Relaxed crystal structures

TiV2CN2 (P63/mmc), relaxed in r2SCAN:
{"group": "P6_3/mmc", "cell": {"a": 2.874, "c": 15.11}, "sites": [["Ti", "2a", 0, 0, 0], ["N", "4f", "1/3", "2/3", 0.0802], ["V", "4f", "2/3", "1/3", 0.163], ["C", "2c", "1/3", "2/3", 0.25]]}

ScMoReC3 (P63mc), relaxed in r2SCAN:
{"group": "P6_3mc", "cell": {"a": 2.987, "c": 16.454}, "sites": [["Sc", "2a", 0, 0, 0], ["C", "2b", "1/3", "2/3", 0.0912], ["Re", "2b", "2/3", "1/3", 0.1672], ["C", "2b", "1/3", "2/3", 0.247], ["Mo", "2b", "2/3", "1/3", 0.3376], ["C", "2b", "1/3", "2/3", 0.4138]]}

Sc2Mo7C9 (P-6m2), relaxed in r2SCAN:
{"group": "P-6m2", "cell": {"a": 2.984, "c": 24.824}, "sites": [["Mo", "1e", "2/3", "1/3", 0], ["C", "2h", "1/3", "2/3", 0.055], ["Mo", "2i", "2/3", "1/3", 0.1135], ["C", "2h", "1/3", "2/3", 0.1632], ["Sc", "2g", 0, 0, 0.2218], ["C", "2i", "2/3", "1/3", 0.2806], ["Mo", "2h", "1/3", "2/3", 0.3302], ["C", "2i", "2/3", "1/3", 0.389], ["Mo", "2h", "1/3", "2/3", 0.4435], ["C", "1f", "2/3", "1/3", 0.5]]}

MgMo2CN2 (P63/mmc), relaxed in PBEsol:
{"group": "P6_3/mmc", "cell": {"a": 2.899, "c": 16.098}, "sites": [["Mg", "2a", 0, 0, 0], ["N", "4f", "1/3", "2/3", 0.0837], ["Mo", "4f", "2/3", "1/3", 0.1636], ["C", "2c", "1/3", "2/3", 0.25]]}

Ti2Mo3CrC6 (P-6m2), relaxed in r2SCAN:
{"group": "P-6m2", "cell": {"a": 2.956, "c": 15.602}, "sites": [["Cr", "1e", "2/3", "1/3", 0], ["C", "2h", "1/3", "2/3", 0.0727], ["Ti", "2g", 0, 0, 0.1549], ["C", "2i", "2/3", "1/3", 0.2373], ["Mo", "2h", "1/3", "2/3", 0.3201], ["C", "2i", "2/3", "1/3", 0.4114], ["Mo", "1d", "1/3", "2/3", 0.5]]}

Ti2Mo3CrC6 (P3m1), relaxed in r2SCAN:
{"group": "P3m1", "cell": {"a": 2.954, "c": 15.613}, "sites": [["Ti", "1a", 0, 0, 0], ["C", "1b", "1/3", "2/3", 0.0822], ["Cr", "1c", "2/3", "1/3", 0.1534], ["C", "1b", "1/3", "2/3", 0.2332], ["Mo", "1c", "2/3", "1/3", 0.3242], ["C", "1b", "1/3", "2/3", 0.4069], ["Ti", "1a", 0, 0, 0.4889], ["C", "1c", "2/3", "1/3", 0.5713], ["Mo", "1b", "1/3", "2/3", 0.6543], ["C", "1c", "2/3", "1/3", 0.744], ["Mo", "1b", "1/3", "2/3", 0.8339], ["C", "1c", "2/3", "1/3", 0.917]]}

TiMo2C3 (R-3m), relaxed in r2SCAN:
{"group": "R-3m", "cell": {"a": 2.988, "c": 23.527}, "sites": [["Ti", "3a", 0, 0, 0], ["C", "6c", 0, 0, 0.3875], ["Mo", "6c", 0, 0, 0.2244], ["C", "3b", 0, 0, 0.5]]}

TiMo2C3 (P-6m2), relaxed in r2SCAN:
{"group": "P-6m2", "cell": {"a": 2.978, "c": 15.89}, "sites": [["Mo", "1e", "2/3", "1/3", 0], ["C", "2h", "1/3", "2/3", 0.0822], ["Ti", "2g", 0, 0, 0.1627], ["C", "2i", "2/3", "1/3", 0.243], ["Mo", "2h", "1/3", "2/3", 0.3237], ["C", "2i", "2/3", "1/3", 0.4133], ["Mo", "1d", "1/3", "2/3", 0.5]]}
